Relaxed structures: P6/mmm SrPd5(0001) on I4/mmm La2BiO2(103)

6 cells of SrPd5(0001) on 4 of La2BiO2(103), with [1-210] along [33-1]; the film is strained by +3.9% and −3.4% in the plane and +0.1% along its normal. The learned potential PET-MAD placed the film on the substrate, for up to three pairs of terminations. DFT then relaxed up to 6 Å on each side of the interface, with the rest of the substrate held and the rest of the film rigid, and the same atoms of each slab alone.

The interface (16 Bi, 32 La, 32 O, 90 Pd and 18 Sr atoms), relaxed in r2SCAN+rVV10:
188
Lattice="-6.0867 9.325 0 -10.1445 -9.325 0 0 0 38.4" pbc="T T F"
O -10.149 -5.553 7.439
O -6.091 -5.553 7.439
O -8.12 3.772 7.439
O -4.062 3.772 7.439
La -12.179 -4.614 8.094
La -8.122 -4.614 8.094
La -10.15 4.711 8.094
La -6.093 4.711 8.094
La -10.151 -7.719 8.316
La -12.18 1.606 8.316
La -8.122 1.606 8.316
La -4.064 1.605 8.316
Bi -14.21 -1.653 8.513
Bi -10.152 -1.653 8.513
Bi -6.095 -1.653 8.513
Bi -2.037 -1.653 8.513
O -8.12 -6.809 8.974
O -10.149 2.516 8.974
O -6.091 2.516 8.974
O -2.034 2.516 8.974
O -10.147 -7.931 10.588
O -12.176 1.395 10.588
O -8.118 1.395 10.588
O -4.06 1.395 10.588
Bi -10.15 -3.839 11.078
Bi -6.093 -3.839 11.078
Bi -8.121 5.486 11.078
Bi -4.064 5.486 11.078
La -8.121 -7.027 11.414
La -12.178 -0.884 11.354
La -8.12 -0.884 11.354
La -4.062 -0.884 11.354
La -10.15 2.298 11.414
La -6.092 2.298 11.414
La -2.034 2.298 11.414
La -6.091 8.441 11.354
O -14.204 0.076 12.127
O -10.146 0.076 12.127
O -6.089 0.076 12.127
O -2.031 0.076 12.127
O -12.189 -1.289 13.677
O -8.126 -1.268 13.672
O -4.05 -1.252 13.68
O -6.087 8.066 13.685
Bi -10.153 -6.551 14.25
La -8.124 -3.554 14.34
Bi -11.943 2.747 14.312
Bi -8.161 2.768 14.329
Bi -4.237 2.788 14.291
La -12.212 -3.573 14.444
La -4.033 -3.529 14.442
La -14.205 -0.379 14.485
La -10.159 -0.381 14.468
La -6.088 -0.359 14.467
La -2.029 -0.335 14.482
La -6.094 5.803 14.47
O -10.16 -2.63 15.141
O -6.087 -2.615 15.13
O -14.209 -2.597 15.238
O -8.119 6.751 15.229
O -8.119 -4.021 16.589
O -12.19 -4.015 16.709
O -10.153 5.314 16.716
O -6.098 5.335 16.712
La -8.132 -6.348 17.134
La -6.09 3.014 17.356
La -2.027 3.015 17.447
La -10.129 -3.178 17.512
La -6.116 -3.162 17.493
Bi -4.034 0.006 17.537
La -10.178 3.006 17.497
La -8.133 6.194 17.626
Bi -8.106 -0.103 17.672
La -4.069 6.198 17.664
Bi -10.134 -9.284 17.762
Bi -12.161 0.021 17.815
O -10.079 -5.487 17.946
O -6.18 -5.483 17.939
O -8.106 3.875 17.979
O -4.092 3.893 18.005
Pd -10.013 -0.903 19.684
Pd -14.026 1.271 19.731
Pd -1.767 -0.859 19.797
Pd -4.491 -1.091 19.908
Pd -8.595 1.363 19.919
Pd -3.469 1.389 19.888
Pd -9.547 -5.71 19.99
Pd -6.787 -5.713 19.963
Pd -7.175 -1.166 19.984
Pd -15.297 -1.03 19.979
Pd -7.541 3.769 20.012
Pd -4.793 3.853 20.036
Pd -11.127 -3.341 20.146
Pd -12.691 -1.171 20.106
Pd -6.367 6.059 20.15
Pd -12.274 -5.67 20.209
Pd -5.541 -3.414 20.216
Pd -10.189 3.631 20.274
Sr -10.794 -7.969 22.081
Pd -8.145 -6.454 22.132
Sr -8.35 -3.322 22.138
Pd -3.201 -0.259 22.14
Pd -8.697 -0.237 22.125
Sr -6.021 1.209 22.064
Sr -11.412 1.302 22.108
Pd -5.719 -1.768 22.23
Pd -11.103 -1.727 22.201
Pd -14.079 -0.134 22.181
Pd -8.655 2.754 22.242
Pd -3.542 2.791 22.244
Pd -6.208 4.25 22.216
Pd -6.532 7.697 22.195
Pd -5.677 -4.976 22.308
Pd -10.842 -4.928 22.279
Sr -13.79 -3.341 22.338
Sr -9.025 5.942 22.273
Pd -6.36 5.972 24.344
Pd -12.267 -5.695 24.387
Pd -9.547 -5.718 24.417
Pd -6.878 -5.716 24.437
Pd -5.683 -3.358 24.412
Pd -11.075 -3.345 24.401
Pd -15.315 -1.024 24.395
Pd -12.599 -0.999 24.365
Pd -9.887 -1.021 24.41
Pd -7.193 -1.014 24.373
Pd -4.476 -1.023 24.411
Pd -1.787 -1.009 24.406
Pd -14.149 1.308 24.397
Pd -8.701 1.284 24.411
Pd -3.291 1.291 24.402
Pd -10.232 3.601 24.379
Pd -7.52 3.628 24.433
Pd -4.836 3.628 24.433
Sr -10.744 -8.02 26.504
Sr -13.787 -3.358 26.504
Sr -8.377 -3.358 26.504
Sr -11.42 1.305 26.504
Sr -6.01 1.305 26.504
Sr -9.053 5.967 26.504
Pd -8.156 -6.464 26.588
Pd -10.962 -4.912 26.589
Pd -5.551 -4.912 26.589
Pd -11.199 -1.802 26.588
Pd -5.789 -1.802 26.588
Pd -14.005 -0.25 26.589
Pd -8.595 -0.249 26.589
Pd -3.184 -0.25 26.589
Pd -8.832 2.861 26.588
Pd -3.422 2.861 26.588
Pd -6.228 4.413 26.589
Pd -6.465 7.523 26.588
Pd -12.262 -5.689 28.753
Pd -9.559 -5.689 28.778
Pd -6.852 -5.689 28.753
Pd -11.081 -3.357 28.756
Pd -5.671 -3.357 28.756
Pd -15.306 -1.027 28.753
Pd -12.603 -1.026 28.778
Pd -9.895 -1.027 28.753
Pd -7.192 -1.026 28.778
Pd -4.485 -1.027 28.753
Pd -1.782 -1.026 28.778
Pd -14.125 1.306 28.756
Pd -8.714 1.306 28.756
Pd -3.304 1.306 28.756
Pd -10.236 3.636 28.778
Pd -7.528 3.636 28.753
Pd -4.825 3.636 28.778
Pd -6.347 5.968 28.756
Sr -10.743 -8.019 30.657
Sr -13.786 -3.356 30.657
Sr -8.376 -3.356 30.657
Sr -11.419 1.306 30.657
Sr -6.009 1.306 30.657
Sr -9.052 5.969 30.657
Pd -8.075 -6.491 30.974
Pd -11.042 -4.879 30.975
Pd -5.631 -4.879 30.975
Pd -11.118 -1.828 30.974
Pd -5.707 -1.828 30.974
Pd -14.085 -0.216 30.975
Pd -8.675 -0.216 30.975
Pd -3.264 -0.216 30.975
Pd -8.751 2.834 30.974
Pd -3.34 2.834 30.974
Pd -6.308 4.446 30.975
Pd -6.384 7.497 30.974

The strained slab of P6/mmm SrPd5(0001) alone (90 Pd and 18 Sr atoms), relaxed in r2SCAN+rVV10:
108
Lattice="-6.0867 9.325 0 -10.1445 -9.325 0 0 0 24" pbc="T T F"
Pd -12.281 -5.671 6.536
Pd -6.87 -5.672 6.536
Pd -15.324 -1.01 6.536
Pd -9.913 -1.009 6.537
Pd -4.503 -1.009 6.536
Pd -7.546 3.653 6.536
Pd -9.575 -5.678 6.644
Pd -11.092 -3.343 6.583
Pd -5.683 -3.342 6.584
Pd -12.618 -1.014 6.644
Pd -7.209 -1.015 6.644
Pd -1.798 -1.015 6.645
Pd -14.137 1.32 6.583
Pd -8.726 1.32 6.584
Pd -3.315 1.32 6.582
Pd -10.251 3.65 6.644
Pd -4.841 3.649 6.645
Pd -6.359 5.982 6.582
Sr -10.757 -8.008 8.588
Sr -13.8 -3.344 8.589
Sr -8.39 -3.344 8.59
Sr -11.433 1.318 8.588
Sr -6.024 1.32 8.589
Sr -9.068 5.983 8.589
Pd -8.119 -6.462 8.758
Pd -11.028 -4.889 8.758
Pd -5.617 -4.89 8.759
Pd -11.163 -1.799 8.758
Pd -5.753 -1.798 8.759
Pd -14.071 -0.227 8.758
Pd -8.661 -0.227 8.758
Pd -3.252 -0.224 8.758
Pd -8.797 2.864 8.758
Pd -3.384 2.861 8.758
Pd -6.296 4.438 8.758
Pd -6.428 7.524 8.758
Pd -12.28 -5.675 10.93
Pd -9.575 -5.675 10.886
Pd -6.87 -5.675 10.93
Pd -11.096 -3.344 10.914
Pd -5.686 -3.343 10.914
Pd -15.323 -1.012 10.93
Pd -12.618 -1.013 10.886
Pd -9.913 -1.012 10.93
Pd -7.208 -1.012 10.887
Pd -4.502 -1.012 10.93
Pd -1.797 -1.012 10.886
Pd -14.14 1.319 10.914
Pd -8.73 1.319 10.914
Pd -3.319 1.319 10.915
Pd -10.251 3.65 10.886
Pd -7.546 3.65 10.93
Pd -4.841 3.651 10.885
Pd -6.362 5.981 10.915
Sr -10.759 -8.007 13.009
Sr -13.803 -3.345 13.009
Sr -8.392 -3.345 13.009
Sr -11.436 1.318 13.009
Sr -6.025 1.318 13.009
Sr -9.069 5.98 13.009
Pd -8.172 -6.452 13.093
Pd -10.978 -4.899 13.094
Pd -5.567 -4.899 13.094
Pd -11.215 -1.789 13.093
Pd -5.805 -1.789 13.093
Pd -14.021 -0.237 13.094
Pd -8.611 -0.237 13.094
Pd -3.2 -0.237 13.094
Pd -8.848 2.873 13.093
Pd -3.438 2.873 13.093
Pd -6.244 4.426 13.094
Pd -6.481 7.536 13.093
Pd -12.278 -5.676 15.258
Pd -9.575 -5.676 15.283
Pd -6.868 -5.676 15.258
Pd -11.097 -3.344 15.261
Pd -5.687 -3.344 15.261
Pd -15.321 -1.014 15.258
Pd -12.618 -1.013 15.283
Pd -9.911 -1.014 15.258
Pd -7.208 -1.013 15.283
Pd -4.501 -1.014 15.258
Pd -1.798 -1.013 15.283
Pd -14.14 1.319 15.261
Pd -8.73 1.319 15.261
Pd -3.32 1.319 15.261
Pd -10.252 3.649 15.283
Pd -7.544 3.649 15.258
Pd -4.841 3.649 15.283
Pd -6.363 5.981 15.261
Sr -10.759 -8.006 17.162
Sr -13.802 -3.343 17.162
Sr -8.392 -3.343 17.162
Sr -11.435 1.319 17.162
Sr -6.025 1.319 17.162
Sr -9.068 5.982 17.162
Pd -8.09 -6.478 17.479
Pd -11.058 -4.866 17.48
Pd -5.647 -4.866 17.48
Pd -11.134 -1.815 17.479
Pd -5.723 -1.815 17.479
Pd -14.101 -0.203 17.48
Pd -8.691 -0.203 17.48
Pd -3.28 -0.203 17.48
Pd -8.767 2.847 17.479
Pd -3.356 2.847 17.479
Pd -6.324 4.459 17.48
Pd -6.4 7.51 17.479

The interface (16 Bi, 32 La, 32 O, 90 Pd and 18 Sr atoms), relaxed in r2SCAN+rVV10:
188
Lattice="-6.0867 9.325 0 -10.1445 -9.325 0 0 0 38.4" pbc="T T F"
O -10.149 -5.553 7.395
O -6.091 -5.553 7.395
O -8.12 3.772 7.395
O -4.062 3.772 7.395
La -12.179 -4.614 8.05
La -8.122 -4.614 8.05
La -10.15 4.711 8.05
La -6.093 4.711 8.05
La -10.151 -7.719 8.272
La -12.18 1.606 8.272
La -8.122 1.606 8.272
La -4.064 1.605 8.272
Bi -14.21 -1.653 8.469
Bi -10.152 -1.653 8.469
Bi -6.095 -1.653 8.469
Bi -2.037 -1.653 8.469
O -8.12 -6.809 8.93
O -10.149 2.516 8.93
O -6.091 2.516 8.93
O -2.034 2.516 8.93
O -10.147 -7.931 10.543
O -12.176 1.395 10.543
O -8.118 1.395 10.543
O -4.06 1.395 10.543
Bi -10.15 -3.839 11.033
Bi -6.093 -3.839 11.033
Bi -8.121 5.486 11.033
Bi -4.064 5.486 11.033
La -12.178 -0.884 11.31
La -8.12 -0.884 11.31
La -4.062 -0.884 11.31
La -6.091 8.441 11.31
La -8.121 -7.027 11.37
La -10.15 2.298 11.37
La -6.092 2.298 11.37
La -2.034 2.298 11.37
O -14.204 0.076 12.082
O -10.146 0.076 12.082
O -6.089 0.076 12.082
O -2.031 0.076 12.082
O -4.059 -1.359 13.594
O -12.18 -1.254 13.649
O -8.132 -1.301 13.623
O -6.082 8.021 13.636
La -4.049 -3.675 14.245
Bi -10.37 -6.607 14.333
La -8.177 -3.608 14.287
Bi -12.347 2.727 14.285
Bi -7.977 2.685 14.301
Bi -3.807 2.702 14.324
La -6.066 5.726 14.334
La -12.168 -3.523 14.392
La -6.079 -0.444 14.415
La -2.05 -0.445 14.425
La -14.214 -0.347 14.442
La -10.143 -0.333 14.428
O -6.108 -2.755 14.992
O -14.207 -2.611 15.149
O -10.142 -2.586 15.147
O -8.119 6.595 15.055
O -10.134 5.125 16.522
O -8.167 -4.127 16.574
O -6.093 5.259 16.631
O -12.151 -3.997 16.686
La -6.084 -3.252 17.298
La -6.081 2.968 17.3
La -8.114 -6.304 17.444
La -10.154 2.937 17.353
La -2.003 3.016 17.382
La -8.174 6.101 17.41
La -10.111 -3.071 17.507
La -4.073 6.197 17.487
Bi -12.103 -0.057 17.618
Bi -4.285 -0.357 17.671
Bi -7.585 -0.166 17.721
Bi -0.409 -0.101 17.674
O -4.052 3.806 17.947
O -6.07 -5.432 18.111
O -10.251 -5.291 18.311
O -8.043 3.89 18.262
Pd -3.584 -2.508 19.847
Pd -6.205 -1.448 19.832
Pd -10.997 -7.843 19.934
Pd -11.824 -1.549 19.907
Pd -11.729 1.473 19.889
Pd -6.537 1.484 19.931
Pd -6.864 7.743 19.932
Pd -8.916 -5.897 20.037
Pd -8.571 -3.03 19.953
Pd -9.229 3.066 20.007
Pd -4.074 3.404 20.013
Pd -4.219 6.353 20.118
Sr -5.965 -4.705 20.53
Sr -14.437 0.112 20.492
Sr -11.479 -4.569 20.647
Sr -9.152 0.013 20.644
Sr -6.84 4.708 20.623
Sr -3.611 0.304 20.735
Pd -10.274 -2.275 22.234
Pd -13.324 2.425 22.155
Pd -10.615 2.414 22.211
Pd -5.231 2.454 22.234
Pd -9.466 4.786 22.186
Pd -8.256 7.101 22.193
Pd -9.928 -6.897 22.301
Pd -8.703 -4.551 22.333
Pd -12.975 -2.239 22.299
Pd -7.534 -2.218 22.252
Pd -4.863 -2.212 22.273
Pd -11.799 0.076 22.261
Pd -6.361 0.092 22.282
Pd -0.95 0.09 22.268
Pd -7.92 2.383 22.329
Pd -2.474 2.501 22.263
Pd -5.564 7.106 22.344
Pd -4.054 4.774 22.354
Pd -3.418 -3.042 24.441
Pd -11.931 1.665 24.432
Pd -9.352 3.263 24.441
Pd -8.586 -6.143 24.466
Pd -14.27 -2.993 24.5
Pd -8.866 -2.951 24.469
Pd -11.657 -1.447 24.465
Pd -6.297 -1.442 24.473
Pd -6.471 1.634 24.474
Pd -1.1 1.629 24.469
Pd -3.911 3.183 24.468
Pd -7.007 7.881 24.466
Sr -11.44 -4.573 24.628
Sr -6.048 -4.541 24.586
Sr -14.511 0.095 24.592
Sr -9.1 0.14 24.632
Sr -3.69 0.085 24.641
Sr -6.719 4.754 24.625
Pd -9.934 -6.891 26.657
Pd -8.756 -4.557 26.665
Pd -12.978 -2.229 26.657
Pd -10.275 -2.228 26.673
Pd -7.567 -2.229 26.657
Pd -4.864 -2.228 26.673
Pd -11.799 0.105 26.665
Pd -6.389 0.105 26.665
Pd -0.978 0.105 26.665
Pd -13.318 2.434 26.673
Pd -10.61 2.434 26.657
Pd -7.908 2.434 26.673
Pd -5.2 2.434 26.657
Pd -2.497 2.434 26.673
Pd -9.432 4.768 26.665
Pd -4.021 4.768 26.665
Pd -8.243 7.096 26.657
Pd -5.541 7.097 26.673
Pd -11.208 -7.664 28.828
Pd -8.659 -6.107 28.826
Pd -14.251 -3.002 28.828
Pd -8.841 -3.002 28.828
Pd -3.43 -3.002 28.828
Pd -11.702 -1.444 28.826
Pd -6.292 -1.444 28.826
Pd -11.884 1.661 28.828
Pd -6.474 1.661 28.828
Pd -9.335 3.218 28.826
Pd -3.925 3.218 28.826
Pd -6.968 7.881 28.826
Sr -11.456 -4.554 28.91
Sr -6.045 -4.554 28.91
Sr -14.499 0.108 28.91
Sr -9.089 0.108 28.91
Sr -3.678 0.108 28.91
Sr -6.722 4.771 28.91
Pd -8.758 -4.556 31.017
Pd -10.274 -2.22 30.979
Pd -4.864 -2.22 30.979
Pd -11.801 0.106 31.017
Pd -6.391 0.106 31.017
Pd -0.98 0.106 31.017
Pd -13.317 2.443 30.979
Pd -7.907 2.442 30.979
Pd -2.496 2.442 30.979
Pd -9.434 4.769 31.017
Pd -4.024 4.769 31.017
Pd -5.54 7.105 30.979
Pd -9.933 -6.892 31.054
Pd -12.977 -2.23 31.054
Pd -7.566 -2.23 31.054
Pd -10.61 2.433 31.054
Pd -5.199 2.433 31.054
Pd -8.242 7.095 31.054

The strained slab of P6/mmm SrPd5(0001) alone (90 Pd and 18 Sr atoms), relaxed in r2SCAN+rVV10:
108
Lattice="-6.0867 9.325 0 -10.1445 -9.325 0 0 0 24" pbc="T T F"
Pd -10.917 -7.793 6.495
Pd -8.505 -6.152 6.495
Pd -13.966 -3.13 6.496
Pd -8.549 -3.137 6.495
Pd -11.545 -1.491 6.495
Pd -6.132 -1.493 6.495
Pd -11.589 1.525 6.495
Pd -6.176 1.522 6.495
Pd -9.181 3.17 6.495
Pd -3.765 3.166 6.495
Pd -9.224 6.188 6.495
Pd -6.803 7.824 6.496
Sr -11.233 -4.643 6.83
Sr -5.82 -4.646 6.83
Sr -14.274 0.02 6.83
Sr -8.861 0.016 6.83
Sr -3.448 0.014 6.83
Sr -6.495 4.676 6.83
Pd -9.708 -6.977 8.741
Pd -8.526 -4.645 8.742
Pd -12.752 -2.315 8.74
Pd -10.046 -2.313 8.7
Pd -7.341 -2.315 8.74
Pd -4.636 -2.315 8.7
Pd -11.568 0.017 8.741
Pd -6.157 0.016 8.742
Pd -0.747 0.017 8.738
Pd -13.09 2.349 8.698
Pd -10.384 2.348 8.741
Pd -7.679 2.347 8.698
Pd -4.974 2.347 8.741
Pd -2.269 2.348 8.701
Pd -9.201 4.679 8.741
Pd -3.791 4.679 8.739
Pd -8.018 7.01 8.74
Pd -5.312 7.011 8.704
Pd -11.013 -7.754 10.908
Pd -8.402 -6.203 10.909
Pd -14.055 -3.091 10.909
Pd -8.646 -3.089 10.909
Pd -11.446 -1.541 10.909
Pd -6.035 -1.541 10.909
Pd -11.69 1.573 10.908
Pd -6.28 1.573 10.909
Pd -9.078 3.122 10.908
Pd -3.669 3.123 10.909
Pd -9.323 6.236 10.909
Pd -6.713 7.787 10.909
Sr -11.229 -4.647 10.987
Sr -5.819 -4.647 10.987
Sr -14.273 0.016 10.987
Sr -8.863 0.016 10.987
Sr -3.453 0.017 10.987
Sr -6.496 4.679 10.987
Pd -9.707 -6.98 13.079
Pd -8.528 -4.646 13.086
Pd -12.75 -2.317 13.079
Pd -10.047 -2.317 13.095
Pd -7.339 -2.317 13.079
Pd -4.637 -2.317 13.095
Pd -11.571 0.017 13.086
Pd -6.161 0.017 13.086
Pd -0.75 0.017 13.086
Pd -13.091 2.345 13.095
Pd -10.383 2.345 13.079
Pd -7.68 2.346 13.095
Pd -4.972 2.345 13.079
Pd -2.27 2.346 13.095
Pd -9.204 4.679 13.086
Pd -3.794 4.679 13.086
Pd -8.016 7.008 13.079
Pd -5.313 7.008 13.095
Pd -10.98 -7.753 15.249
Pd -8.431 -6.195 15.248
Pd -14.023 -3.091 15.249
Pd -8.613 -3.091 15.249
Pd -11.475 -1.533 15.248
Pd -6.064 -1.533 15.248
Pd -11.656 1.572 15.249
Pd -6.246 1.572 15.249
Pd -9.107 3.13 15.248
Pd -3.697 3.13 15.248
Pd -9.289 6.234 15.249
Pd -6.74 7.792 15.248
Sr -11.228 -4.643 15.332
Sr -5.818 -4.643 15.332
Sr -14.271 0.02 15.332
Sr -8.861 0.02 15.332
Sr -3.451 0.02 15.332
Sr -6.494 4.682 15.332
Pd -8.53 -4.645 17.439
Pd -10.046 -2.309 17.401
Pd -4.636 -2.309 17.401
Pd -11.573 0.018 17.439
Pd -6.163 0.018 17.439
Pd -0.752 0.018 17.439
Pd -13.089 2.354 17.401
Pd -7.679 2.354 17.401
Pd -2.269 2.354 17.401
Pd -9.206 4.68 17.439
Pd -3.796 4.68 17.439
Pd -5.312 7.016 17.401
Pd -9.706 -6.981 17.476
Pd -12.749 -2.319 17.476
Pd -7.338 -2.319 17.476
Pd -10.382 2.344 17.476
Pd -4.971 2.344 17.476
Pd -8.015 7.006 17.476
